Relaxed point defects in TlPb2Cl5 (P21/c)

Each is one defect in a periodic cell, named by the atoms that it adds and removes. Nearby atoms may have rearranged, and its site needn't be the most stable one. Unless it was free, the lattice is the bulk crystal's, which may come from another functional.

Pb in place of one Cl atom (Cl39Pb17Tl8, charge +2, atomic moments summing to 0.5 μB), relaxed in r2SCAN+rVV10:
64
Lattice="8.9158 -7.8509 0.0005 8.9158 7.8509 0.0005 -0.0427 0 12.4002" pbc="T T T"
Cl 6.933 -0.319 0.018
Cl 15.864 -0.232 0.006
Pb 6.662 -3.418 0.051
Pb 6.613 4.507 0.061
Cl 4.137 -2.509 1.042
Cl 12.989 -2.434 1.006
Cl 9.304 5.334 1.065
Cl 9.277 -2.552 1.221
Pb 9.006 0.152 1.949
Tl 13.498 0.504 2.05
Pb 8.934 -7.552 2.123
Tl 4.538 0.428 2.057
Cl 6.828 2.785 2.329
Cl 6.917 -5.029 2.376
Cl 10.922 2.536 2.732
Cl 10.98 -5.334 2.79
Cl 15.762 -1.382 3.39
Cl 2.002 -1.171 3.759
Cl 7.013 -1.147 3.759
Pb 8.99 4.394 3.751
Cl 10.85 -1.112 3.861
Pb 8.961 -3.669 4.061
Tl 4.394 -3.483 4.119
Tl 13.261 -3.433 4.072
Cl 8.545 -6.518 4.996
Cl 4.907 1.4 5.213
Cl 13.717 1.429 5.231
Pb 7.683 1.592 5.218
Pb 2.188 0.489 6.106
Cl 10.45 3.25 6.076
Cl 10.904 -4.225 6.195
Cl 6.938 -3.756 6.201
Pb 11.327 0.376 6.241
Cl 6.942 4.089 6.21
Pb 15.617 -0.473 6.261
Pb 6.494 -1.031 6.833
Cl 3.795 -1.676 7.09
Cl 13.059 -1.454 7.27
Cl 9.269 6.479 7.302
Cl 9.281 -1.351 7.383
Tl 13.46 3.35 8.299
Tl 4.508 3.457 8.33
Pb 9.03 -4.151 8.41
Cl 15.866 1.211 8.524
Pb 8.948 3.776 8.543
Cl 6.92 1.243 8.678
Cl 2.036 1.407 8.928
Cl 10.965 1.449 9.024
Cl 6.773 -2.442 9.516
Cl 6.834 5.408 9.623
Cl 10.918 -2.721 10.038
Cl 10.881 5.199 10.073
Pb 8.875 -0.136 10.253
Pb 8.849 7.683 10.251
Tl 13.289 -0.455 10.383
Tl 4.299 -0.41 10.4
Cl 8.537 -5.221 11.199
Cl 8.531 2.585 11.325
Cl 4.785 2.524 11.42
Cl 13.743 2.522 11.355
Pb 11.166 -4.418 12.334
Pb 11.184 3.419 12.312
Cl 10.918 0.306 12.371
Cl 1.958 0.357 12.384

Pb in place of one Cl atom (Cl39Pb17Tl8, charge -2, atomic moments summing to 0.5 μB), loosely relaxed in r2SCAN+rVV10:
64
Lattice="8.9158 -7.8509 0.0005 8.9158 7.8509 0.0005 -0.0427 0 12.4002" pbc="T T T"
Pb 11.21 -4.549 0.004
Pb 6.613 -3.404 0.044
Pb 6.694 4.495 0.067
Cl 13 -2.415 0.84
Cl 4.049 -2.572 1.036
Cl 9.291 5.175 1.148
Cl 9.236 -2.577 1.179
Tl 4.681 0.406 1.737
Tl 13.5 0.382 2.057
Pb 8.886 0.157 2.207
Pb 9.02 -7.467 2.333
Cl 6.804 -5.124 2.34
Cl 6.914 2.64 2.305
Cl 10.984 2.437 2.769
Pb 11.394 -5.533 2.957
Cl 6.681 -1.326 3.397
Cl 15.727 -1.522 3.463
Pb 8.953 -3.817 3.831
Cl 10.944 -1.194 3.801
Cl 1.816 -1.456 3.905
Pb 8.885 4.103 3.953
Tl 4.412 -3.532 4.157
Tl 13.316 -3.375 4.236
Cl 8.532 1.274 4.995
Cl 8.363 -6.556 5.104
Cl 13.721 1.334 5.185
Cl 4.969 1.605 5.575
Pb 2.267 0.765 5.73
Pb 11.148 0.517 6.108
Cl 10.816 -4.17 6.242
Cl 10.87 3.575 6.166
Cl 6.843 -3.635 6.26
Pb 6.609 -0.592 6.289
Pb 15.567 -0.626 6.341
Cl 7.025 4.22 6.263
Cl 4.032 -1.426 7.116
Cl 12.929 -1.435 7.257
Cl 9.234 -1.316 7.347
Cl 9.291 6.548 7.445
Tl 13.454 3.535 8.23
Tl 4.54 3.431 8.277
Pb 8.907 -4.084 8.383
Pb 8.995 3.871 8.36
Cl 6.884 1.179 8.564
Cl 15.756 1.199 8.562
Cl 10.995 1.448 8.955
Cl 1.976 1.532 8.978
Cl 6.76 -2.464 9.629
Cl 6.808 5.378 9.63
Cl 10.723 -2.588 10.022
Tl 4.297 -0.359 10.136
Cl 10.951 5.156 10.075
Pb 8.915 -0.178 10.162
Pb 8.833 7.758 10.236
Tl 13.217 -0.489 10.398
Cl 8.438 -5.248 11.248
Cl 8.504 2.633 11.17
Cl 4.85 2.467 11.435
Cl 13.705 2.488 11.382
Cl 6.975 -0.325 12.322
Pb 11.098 3.368 12.324
Cl 15.797 -0.331 12.379
Cl 1.905 0.249 12.354
Cl 10.809 0.319 12.394

Pb in place of one Tl atom (Cl40Pb17Tl7, charge +3), loosely relaxed in r2SCAN+rVV10:
64
Lattice="8.9158 -7.8509 0.0005 8.9158 7.8509 0.0005 -0.0427 0 12.4002" pbc="T T T"
Pb 11.161 -3.993 0.03
Pb 6.61 -3.427 0.09
Cl 6.648 -0.331 0.051
Cl 2.254 -0.034 0.057
Pb 6.727 4.588 0.124
Cl 9.291 -2.509 1.037
Cl 12.836 -2.318 0.983
Cl 4.142 -2.72 1.245
Cl 9.233 5.228 1.168
Pb 8.901 -7.657 2.017
Pb 4.329 -0.033 1.968
Tl 13.512 0.622 2.073
Cl 6.971 -5.181 2.329
Cl 11.146 -5.235 2.32
Pb 8.908 0.324 2.298
Cl 6.865 2.746 2.36
Cl 10.883 2.469 2.765
Cl 6.83 -1.519 3.407
Cl 15.77 -1.382 3.381
Cl 2.185 -1.093 3.687
Cl 10.74 -1.208 3.874
Pb 8.788 4.092 4.035
Pb 8.863 -3.766 4.058
Tl 13.353 -3.509 4.153
Tl 4.33 -3.53 4.363
Cl 8.671 -6.556 4.887
Cl 4.82 1.31 4.949
Cl 8.485 1.371 5.048
Cl 13.705 1.368 5.125
Cl 10.917 -4.241 6.118
Pb 2.307 0.53 6.11
Cl 7.034 -3.699 6.21
Pb 6.646 -0.531 6.239
Pb 15.582 -0.463 6.247
Pb 11.138 0.491 6.154
Cl 10.837 3.58 6.211
Cl 6.83 4.293 6.188
Cl 4.109 -1.518 7.102
Cl 13.029 -1.341 7.295
Cl 9.294 6.493 7.322
Cl 9.291 -1.344 7.536
Pb 8.913 -4.151 8.278
Tl 13.368 3.453 8.323
Tl 4.518 3.593 8.264
Pb 8.904 3.712 8.324
Cl 6.777 1.207 8.55
Cl 16.03 1.286 8.642
Cl 2.086 1.412 8.92
Cl 10.808 1.469 9.045
Cl 6.869 -2.623 9.678
Cl 6.861 5.422 9.663
Cl 10.886 5.058 9.971
Pb 9.002 7.499 10.035
Tl 4.341 -0.455 10.123
Cl 10.98 -2.717 10.208
Pb 8.705 -0.121 10.239
Tl 13.304 -0.317 10.329
Cl 8.312 2.613 11.276
Cl 13.685 2.534 11.418
Cl 9.073 -5.325 11.622
Cl 4.261 2.597 11.648
Cl 15.876 -0.231 12.328
Pb 11.011 3.266 12.278
Cl 10.746 0.368 12.388

Pb in place of one Tl atom (Cl40Pb17Tl7, charge +1), relaxed in r2SCAN+rVV10:
64
Lattice="8.9158 -7.8509 0.0005 8.9158 7.8509 0.0005 -0.0427 0 12.4002" pbc="T T T"
Cl 15.9 -0.274 0.008
Cl 2.08 0.323 0.039
Pb 6.68 -3.397 0.076
Cl 6.832 -0.292 0.054
Pb 6.646 4.494 0.096
Cl 4.088 -2.455 1.042
Cl 12.988 -2.473 1.008
Cl 9.269 -2.604 1.198
Cl 9.309 5.241 1.251
Pb 8.929 -7.709 2.109
Pb 8.986 0.113 2.145
Tl 13.493 0.451 2.059
Pb 4.504 0.148 2.188
Cl 6.959 -5.181 2.323
Cl 6.797 2.652 2.317
Cl 11.07 -5.378 2.753
Cl 10.913 2.407 2.759
Cl 15.775 -1.462 3.431
Cl 6.598 -1.399 3.376
Cl 2.325 -1.058 3.717
Cl 10.866 -1.245 3.871
Pb 8.928 -3.864 4.036
Pb 8.739 3.935 4.031
Tl 13.271 -3.458 4.11
Tl 4.347 -3.63 4.187
Cl 8.581 -6.573 4.985
Cl 4.826 1.332 4.967
Cl 8.481 1.268 4.994
Cl 13.747 1.353 5.163
Pb 11.151 0.535 6.105
Pb 2.28 0.583 6.134
Cl 10.895 -4.226 6.185
Cl 6.944 -3.622 6.177
Cl 10.827 3.623 6.161
Cl 6.877 4.202 6.228
Pb 6.627 -0.587 6.31
Pb 15.549 -0.563 6.295
Cl 4.052 -1.41 7.221
Cl 12.964 -1.369 7.26
Cl 9.269 -1.302 7.413
Cl 9.292 6.541 7.357
Tl 13.435 3.506 8.298
Tl 4.5 3.58 8.341
Pb 8.939 -4.07 8.407
Pb 8.939 3.803 8.371
Cl 6.861 1.231 8.531
Cl 15.84 1.232 8.539
Cl 2.044 1.494 8.979
Cl 10.906 1.473 8.978
Cl 6.817 -2.468 9.626
Cl 6.835 5.435 9.633
Cl 10.877 -2.677 10.055
Cl 10.866 5.151 10.065
Pb 8.809 -0.126 10.181
Pb 8.851 7.708 10.172
Tl 4.344 -0.39 10.299
Tl 13.246 -0.388 10.344
Cl 8.52 -5.239 11.216
Cl 8.475 2.621 11.231
Cl 4.804 2.56 11.378
Cl 13.683 2.557 11.387
Pb 11.156 -4.428 12.306
Pb 11.073 3.371 12.309
Cl 10.815 0.311 12.379

Pb in place of one Tl atom (Cl40Pb17Tl7, charge +2, atomic moments summing to 0.8 μB), relaxed in r2SCAN+rVV10:
64
Lattice="8.9158 -7.8509 0.0005 8.9158 7.8509 0.0005 -0.0427 0 12.4002" pbc="T T T"
Pb 6.662 -3.431 0.084
Cl 6.738 -0.309 0.077
Cl 2.23 0.329 0.062
Pb 6.699 4.552 0.113
Cl 12.911 -2.444 0.981
Cl 4.097 -2.552 1.123
Cl 9.276 -2.607 1.116
Cl 9.308 5.274 1.172
Pb 8.872 -7.64 2.102
Pb 4.392 0.06 2.076
Tl 13.443 0.482 2.051
Pb 8.931 0.171 2.194
Cl 6.929 -5.196 2.344
Cl 6.83 2.716 2.33
Cl 11.095 -5.306 2.625
Cl 10.91 2.432 2.751
Cl 6.732 -1.479 3.405
Cl 15.782 -1.401 3.396
Cl 2.226 -1.075 3.728
Cl 10.806 -1.241 3.862
Pb 8.891 -3.795 4.042
Pb 8.79 4.014 4.015
Tl 13.303 -3.471 4.13
Tl 4.338 -3.613 4.268
Cl 8.616 -6.56 4.944
Cl 4.818 1.325 4.972
Cl 8.489 1.315 5.005
Cl 13.72 1.327 5.114
Pb 11.137 0.527 6.131
Pb 2.302 0.553 6.132
Cl 10.886 -4.212 6.151
Cl 6.98 -3.673 6.215
Cl 10.833 3.588 6.189
Cl 6.89 4.273 6.192
Pb 6.634 -0.568 6.269
Pb 15.564 -0.518 6.279
Cl 4.085 -1.481 7.141
Cl 12.995 -1.325 7.293
Cl 9.291 6.537 7.369
Cl 9.274 -1.319 7.473
Tl 13.407 3.468 8.336
Tl 4.51 3.599 8.27
Pb 8.925 -4.105 8.354
Pb 8.925 3.775 8.353
Cl 6.835 1.211 8.532
Cl 15.93 1.258 8.604
Cl 2.063 1.474 8.955
Cl 10.867 1.456 9.001
Cl 6.855 5.447 9.65
Cl 6.831 -2.553 9.667
Cl 10.883 5.104 10.03
Cl 10.937 -2.725 10.12
Pb 8.903 7.624 10.132
Tl 4.365 -0.404 10.187
Pb 8.761 -0.125 10.221
Tl 13.236 -0.378 10.364
Cl 8.407 2.622 11.243
Cl 8.699 -5.267 11.378
Cl 13.686 2.525 11.423
Cl 4.682 2.604 11.431
Pb 11.169 -4.342 12.336
Pb 11.034 3.319 12.294
Cl 15.845 -0.251 12.385
Cl 10.786 0.322 12.384
